Relaxed structures: amorphous Sb9Si8Te63.1Se19.9

A learned potential made each cell by melting and quenching, and set its density. DFT then relaxed only the atoms.

A cell of the glass (Sb8Se16Si6Te51), relaxed in r2SCAN-D3:
81
Lattice="14.1293 0 0 0 14.1293 0 0 0 14.1293" pbc="T T T"
Te 10.049 1.769 0.1
Se 8.301 8.507 0.098
Te 4.097 12.086 0.175
Te 3.821 0.793 0.372
Te 3.436 4.28 0.673
Te 13.764 12.319 0.814
Te 4.836 8.185 1.131
Te 6.715 12.016 1.14
Te 13.533 1.659 1.257
Te 2.302 9.232 1.399
Sb 10.381 8.703 1.717
Te 10.14 5.934 2.087
Te 0.766 6.893 2.144
Te 11.541 12.341 2.396
Te 13.1 3.962 2.765
Te 6.357 4.608 3.296
Te 5.982 1.834 3.374
Te 12.038 0.78 3.5
Se 2.031 1.508 3.681
Te 5.996 8.069 3.657
Te 7.691 10.334 3.789
Te 13.161 8.439 3.944
Te 1.445 11.182 4.026
Te 2.584 5.777 4.364
Te 4.897 12.83 4.516
Se 8.663 13.495 4.458
Sb 0.901 3.495 4.853
Sb 9.736 6.101 4.896
Sb 3.99 1.405 5.375
Te 12.455 6.412 5.63
Sb 11.501 10.728 5.58
Se 9.173 9.307 5.707
Se 13.993 12.466 5.695
Te 3.248 10.402 5.894
Si 6.926 13.276 5.949
Te 9.658 3.413 5.962
Te 6.49 5.071 6.015
Te 10.518 13.376 6.173
Te 3.781 4.434 6.607
Te 12.179 2.62 6.686
Te 1.381 8.425 7.1
Se 6.904 1.075 7.205
Se 7.157 11.728 7.618
Te 5.389 8.031 7.84
Se 11.97 10.154 8.1
Sb 0.233 11.189 8.05
Te 0.863 4.899 8.301
Te 3.393 13.285 8.43
Te 1.428 1.076 8.58
Te 9.332 7.576 8.772
Si 7.137 13.66 8.896
Te 12.285 4.415 8.979
Te 13.179 13.78 9.098
Te 6.936 6.34 9.367
Si 2.26 8.56 9.484
Se 4.258 9.671 9.491
Te 9.207 14.06 10.223
Te 2.302 6.192 10.457
Te 5.194 13.749 10.517
Te 12.779 7.053 10.734
Sb 9.642 11.237 10.746
Se 8.762 3.727 10.816
Te 0.594 9.752 11.029
Te 12.507 2.647 11.158
Se 5.1 3.731 11.255
Te 10.198 7.856 11.41
Se 7.204 10.526 11.44
Te 1.625 12.323 11.923
Te 2.404 1.239 12.095
Te 13.102 13.091 12.108
Se 4.235 7.327 12.247
Si 7.092 3.482 12.36
Sb 10.569 4.063 12.677
Si 4.868 5.3 12.938
Te 1.292 3.609 13.164
Se 10.09 11.687 13.308
Te 13.501 6.583 13.526
Si 8.056 10.665 13.541
Te 7.304 1.353 13.656
Se 7.003 5.284 13.79
Se 12.358 8.81 14.049

A cell of the glass (Sb6Se16Si7Te50), relaxed in r2SCAN-D3:
79
Lattice="14.0005 0 0 0 14.0005 0 0 0 14.0005" pbc="T T T"
Se 1.945 1.516 0.073
Si 0.785 3.484 0.272
Te 13.295 10.23 0.267
Te 9.197 3.136 0.546
Te 3.922 12.104 0.903
Te 5.34 2.128 1.257
Se 12.821 3.462 1.305
Se 2.272 4.745 1.524
Te 8.595 9.283 1.643
Te 10.528 1.066 1.788
Te 8.377 13.321 1.911
Te 6.585 5.817 1.993
Si 7.332 3.463 2.178
Te 11.634 10.583 2.532
Se 10.765 5.779 2.726
Sb 2.389 10.494 2.775
Si 2.063 3.428 3.36
Se 0.095 7.444 3.437
Te 4.095 8.323 3.391
Te 0.038 1.924 3.607
Sb 8.723 7.144 3.567
Te 4.019 1.775 3.659
Te 5.546 12.667 4.056
Se 7.959 2.956 4.295
Si 12.07 6.744 4.33
Te 13.338 11.764 4.441
Te 7.23 10.46 4.536
Se 3.197 11.947 4.814
Te 9.51 11.937 4.876
Sb 5.797 4.203 5.127
Se 2.503 4.762 5.162
Si 0.821 6.31 5.272
Se 10.795 8.267 5.37
Se 12.9 5.323 5.938
Te 1.289 0.837 5.957
Te 11.35 1.605 5.975
Sb 4.261 8.767 6.23
Te 6.347 6.869 6.507
Te 12.816 9.925 6.576
Se 9.352 4.777 7.086
Te 1.741 7.787 7.111
Se 5.946 2.883 7.412
Te 9.273 0.749 7.512
Te 13.511 2.089 7.686
Te 10.327 10.888 7.68
Si 8.174 2.99 7.934
Te 0.404 11.867 8.074
Te 7.405 11.015 8.812
Te 3.751 12.583 8.812
Te 2.491 4.999 9.017
Si 9.623 5.146 9.333
Te 6.329 13.479 9.405
Te 2.8 2.36 9.469
Sb 5.333 5.727 9.451
Te 11.671 9.198 9.742
Se 11.808 5.347 9.848
Te 8.24 7.22 9.929
Te 4.481 8.448 9.882
Se 8.336 3.466 10.198
Te 13.563 10.946 10.581
Te 1.994 7.978 11.019
Te 2.436 13.255 11.141
Te 13.275 0.698 11.178
Te 4.92 2.27 11.362
Te 8.486 10.399 11.456
Se 11.174 2.023 11.573
Te 9.584 12.93 11.907
Se 0.486 4.372 12.183
Te 5.01 4.854 12.211
Sb 11.897 4.462 12.417
Te 8.504 6.265 12.552
Te 2.566 10.91 12.688
Te 6.265 11.065 13.235
Te 7.485 13.993 13.347
Te 5.592 8.279 13.453
Te 13.66 7.572 13.557
Te 10.209 8.145 13.627
Te 13.952 13.965 13.748
Te 2.839 7.86 13.767

A cell of the glass (Sb8Se16Si6Te51), relaxed in r2SCAN-D3:
81
Lattice="14.1293 0 0 0 14.1293 0 0 0 14.1293" pbc="T T T"
Se 6.141 5.915 0.551
Sb 0.31 12.49 0.591
Sb 3.374 6.475 0.932
Sb 10.455 12.242 0.874
Te 5.042 10.068 1.001
Se 0.609 7.141 1.054
Te 9.39 8.1 1.165
Si 6.401 3.816 1.318
Te 2.638 3.881 1.701
Te 12.813 4.569 1.756
Te 8.842 3.346 1.874
Se 12.631 10.865 1.874
Te 6.396 13.788 2.358
Te 3.571 14.005 2.544
Se 0.338 0.089 2.579
Te 3.108 11.203 2.706
Te 7.179 9.569 2.76
Te 10.437 13.842 3.206
Te 4.846 3.4 3.274
Se 9.779 6.837 3.465
Te 3.56 7.538 3.611
Te 13.511 8.278 3.765
Te 6.24 7.198 4.018
Sb 12.878 12.624 3.987
Te 11.87 2.887 4.248
Te 7.613 2.118 4.779
Te 0.484 6.121 5.142
Te 9.544 8.41 5.392
Te 5.288 11.5 5.44
Se 1.676 2.713 5.544
Te 12.12 9.54 5.829
Te 12.282 4.99 6.017
Se 1.624 13.076 6.042
Te 12.258 0.798 6.11
Sb 3.413 0.879 6.051
Se 8.877 12.125 6.292
Te 8.457 4.057 6.569
Se 1.931 9.532 6.61
Se 4.683 4.287 6.666
Si 3.077 11.468 6.674
Sb 8.924 0.55 6.976
Si 6.868 11.977 7.356
Te 3.93 8.129 7.622
Sb 2.416 3.756 7.926
Si 6.427 4.429 8.088
Te 6.528 0.067 8.449
Te 13.597 1.983 8.408
Se 3.091 1.376 8.629
Te 12.556 12.547 8.743
Te 6.728 6.835 8.784
Se 7.023 10.283 8.905
Se 3.63 11.916 8.854
Te 10.075 6.958 9.009
Si 4.765 9.972 9.157
Te 12.797 6.302 9.427
Te 11.332 2.46 9.813
Te 13.935 8.76 9.803
Te 10.394 13.841 9.833
Te 6.433 3.15 10.234
Te 0.377 12.51 10.637
Te 0.679 1.144 11.208
Te 3.171 3.824 11.227
Te 9.93 10.742 11.198
Se 4.138 9.661 11.337
Se 3.901 6.264 11.42
Sb 6.484 5.806 11.563
Te 9.72 7.95 11.585
Te 0.547 4.553 11.94
Te 6.323 8.83 12.365
Te 13.168 9.383 12.386
Te 4.712 13.246 12.599
Te 7.629 11.452 12.658
Te 8.694 0.1 13.189
Te 9.553 4.151 13.365
Te 12.209 13.743 13.442
Te 2.423 0.574 13.46
Se 5.697 2.555 13.667
Te 13.542 2.802 13.836
Te 1.312 9.239 13.891
Te 11.376 6.164 13.952
Si 6.34 0.419 14.086

A cell of the glass (Sb8Se16Si6Te51), relaxed in r2SCAN-D3:
81
Lattice="14.1293 0 0 0 14.1293 0 0 0 14.1293" pbc="T T T"
Te 4.879 7.261 0.118
Se 12.927 13.843 0.173
Te 7.514 0.539 0.311
Te 12.001 2.06 0.251
Se 7.589 4.54 0.311
Te 7.772 10.243 0.273
Se 4.367 3.034 0.776
Se 12.144 10.345 0.885
Si 13.051 8.229 0.997
Te 5.091 9.924 1.194
Te 1.928 13.34 1.51
Te 0.92 4.403 1.557
Si 6.22 3.707 1.909
Te 2.009 9.704 2.138
Te 4.661 13.023 2.175
Sb 9.155 9.677 2.715
Te 7.433 1.667 2.864
Te 11.226 2.029 2.95
Te 9.43 12.481 2.908
Sb 12.349 5.281 2.991
Se 12.954 7.885 3.215
Te 9.432 5.779 3.406
Se 5.631 5.196 3.563
Te 1.93 4.932 3.943
Te 2.916 7.922 4.144
Te 6.713 9.522 4.096
Te 13.5 12.823 4.106
Te 13.588 1.48 4.216
Te 3.535 1.945 4.331
Te 3.579 12.198 4.671
Si 5.206 3.652 5.238
Te 10.987 12.466 5.166
Te 13.71 4.95 5.578
Si 9.497 6.441 5.811
Se 7.08 2.588 5.912
Te 0.837 8.9 5.868
Te 6.004 12.735 5.997
Te 10.647 8.64 6.234
Te 8.258 10.18 6.4
Se 2.179 1.525 6.487
Se 7.409 6.613 6.711
Se 4.251 4.847 6.9
Te 10.506 4.372 6.956
Se 4.514 9.042 7.522
Te 8.939 0.368 7.587
Te 13.356 10.961 7.628
Te 12.775 0.873 7.679
Si 2.34 9.572 7.792
Sb 7.739 4.33 7.879
Te 1.816 12.06 7.862
Sb 3.177 2.924 8.457
Te 4.918 13.074 8.496
Te 10.899 13.555 9.236
Te 1.63 5.169 9.259
Te 11.832 5.452 9.543
Sb 5.548 10.422 9.516
Te 0.629 0.724 9.569
Te 7.38 1.372 9.74
Se 1.725 8.604 9.788
Sb 13.292 9.175 9.838
Te 9.785 9.733 9.821
Te 5.901 5.903 10.516
Te 9.37 5.283 10.805
Te 8.436 11.873 10.94
Te 9.306 2.545 11.34
Te 13.453 2.545 11.258
Te 3.427 5.016 11.362
Te 3.529 10.686 11.441
Se 13.668 11.012 11.617
Se 3.976 0.561 11.968
Te 13.474 5.899 12.117
Se 10.516 8.825 12.128
Te 6.786 7.959 12.409
Te 5.215 12.579 12.672
Se 1.357 2.477 12.791
Si 11.746 10.646 12.777
Te 10.496 12.835 12.752
Sb 1.51 14.004 12.914
Sb 6.241 2.696 13.081
Te 11.608 6.372 14.108
Te 1.244 8.109 14.108

A cell of the glass (Sb6Se16Si7Te50), relaxed in r2SCAN-D3:
79
Lattice="14.0005 0 0 0 14.0005 0 0 0 14.0005" pbc="T T T"
Se 13.199 0.212 0.305
Si 13.641 2.419 0.275
Te 0.643 6.611 0.446
Te 4.453 5.88 0.479
Te 11.542 9.461 0.818
Te 10.003 13.662 0.756
Si 11.451 3.904 1.348
Sb 7.014 5.428 1.428
Se 10.696 6.058 1.41
Te 7.382 13.05 1.541
Te 7.681 8.23 1.623
Te 13.834 10.764 1.63
Si 12.585 7.321 1.704
Te 3.624 9.397 1.835
Te 2.686 13.844 1.888
Te 9.546 2.654 2.424
Se 13.429 3.347 2.362
Te 4.748 1.502 2.629
Te 10.018 11.094 3.54
Te 2.775 11.588 3.493
Si 12.609 11.714 3.602
Se 1.401 6.258 3.678
Se 12.837 13.965 3.84
Se 13.241 7.304 3.925
Te 3.719 3.698 4.091
Te 6.346 4.46 4.115
Te 3.317 7.869 4.199
Te 6.9 0.111 4.636
Te 10.062 4.416 4.587
Te 10.49 8.627 4.93
Te 6.364 10.128 4.884
Te 7.828 7.775 5.027
Te 9.423 12.967 5.549
Se 13.365 10.949 5.608
Si 13.705 13.194 5.82
Se 1.929 13.683 5.767
Sb 10.981 2.314 6.276
Te 13.563 3.519 6.313
Te 5.703 0.482 7.104
Te 3.085 6.158 7.052
Te 10.73 6.123 7.519
Te 5.888 10.843 7.469
Te 3.193 10.027 7.697
Se 12.719 13.939 7.719
Te 6.02 3.185 7.837
Te 13.865 8.419 7.84
Te 5.596 6.971 7.922
Sb 0.767 1.656 8.055
Te 2.308 12.514 8.224
Te 9.618 10.217 8.333
Te 9.758 3.635 8.506
Te 3.359 3.701 8.535
Te 8.718 7.739 9.134
Sb 13.465 5.911 9.184
Te 12.234 10.096 9.309
Te 8.329 0.869 9.916
Se 13.89 2.555 10.367
Te 3.758 1.318 10.563
Te 4.65 7.655 10.557
Te 10.766 13.869 10.729
Se 1.633 6.159 10.885
Te 7.354 5.002 11.058
Te 6.938 9.211 11.115
Te 3.475 12.313 11.118
Se 12.038 6.668 11.23
Si 1.517 1.576 11.651
Te 0.248 9.767 11.869
Si 0.061 7.254 12.09
Sb 8.462 2.696 12.175
Sb 4.884 4.232 12.196
Te 3.011 9.802 12.539
Te 10.103 11.971 12.534
Te 0.909 13.25 12.467
Te 8.642 8.064 13.033
Se 11.942 3.474 13.173
Te 5.796 12.945 13.185
Se 1.751 2.876 13.534
Se 6.274 2.412 13.55
Se 5.589 10.478 13.638

A cell of the glass (Sb8Se16Si6Te51), relaxed in r2SCAN-D3:
81
Lattice="14.1293 0 0 0 14.1293 0 0 0 14.1293" pbc="T T T"
Se 1.199 5.791 0.047
Te 11.515 1.755 0.117
Se 0.282 13.318 0.236
Te 6.577 7.1 0.324
Te 4.005 3.807 0.385
Te 7.82 0.181 0.685
Te 12.489 8.473 1.272
Se 9.034 10.394 1.383
Se 3.229 1.603 1.469
Si 9.943 8.296 1.473
Te 6.499 4.529 1.605
Te 3.646 8.69 1.843
Sb 1.099 3.348 2.271
Te 9.95 3.837 2.818
Te 6.481 1.513 2.906
Te 3.085 12.868 2.908
Se 13.261 5.285 3.006
Te 1.282 10.864 3.416
Si 8.453 9.859 3.533
Te 13.486 1.497 3.62
Te 2.288 7.114 3.557
Se 9.199 7.692 3.578
Te 12.922 11.914 3.892
Se 6.242 10.174 4.011
Si 12.123 3.676 4.098
Si 8.431 2.475 4.271
Te 4.467 5.388 4.367
Se 9.645 11.354 4.803
Te 12.893 8.278 5.131
Sb 7.714 12.976 5.4
Te 3.631 1.85 5.551
Te 9.692 0.87 5.703
Te 7.283 4.249 5.729
Te 3.783 13.251 5.674
Sb 5.847 8.492 6.093
Sb 0.938 1.651 6.245
Se 11.934 3.79 6.327
Te 0.625 4.412 6.579
Sb 12.52 10.821 6.551
Te 3.438 5.293 6.971
Te 2.271 8.057 6.974
Te 8.481 8.364 7.109
Te 12.03 6.909 7.329
Te 1.101 10.947 7.462
Te 12.41 13.634 7.825
Te 6.829 2.842 8.063
Se 5.287 10.115 8.052
Te 8.318 12.551 8.204
Si 7.506 10.132 8.641
Te 4.008 13.266 8.935
Te 11.823 9.013 9.141
Te 1.806 0.669 9.643
Si 7.626 4.6 9.698
Se 9.782 5.261 9.687
Se 6.299 6.475 9.665
Te 2.347 7.938 9.849
Te 12.816 2.796 10.107
Se 3.545 3.946 10.131
Sb 0.308 10.15 10.092
Te 0.01 5.327 10.272
Te 12.68 13.042 10.495
Te 6.745 13.481 10.702
Se 7.963 9.702 10.788
Te 10.226 11.418 10.78
Te 10.562 3.458 11.496
Te 2.56 11.942 11.519
Se 12.627 6.855 11.573
Sb 5.065 5.396 11.707
Te 4.544 9.937 11.705
Te 2.983 2.065 11.762
Te 7.114 3.415 11.86
Se 9.108 13.526 11.94
Te 11.627 10.063 12.951
Te 2.591 7.779 13.324
Te 5.48 13.628 13.456
Te 9.205 6.858 13.654
Te 14.022 2.766 13.806
Te 5.773 10.881 13.998
Te 1.282 11.045 13.963
Te 11.829 12.953 13.957
Sb 12.669 5.837 14.061
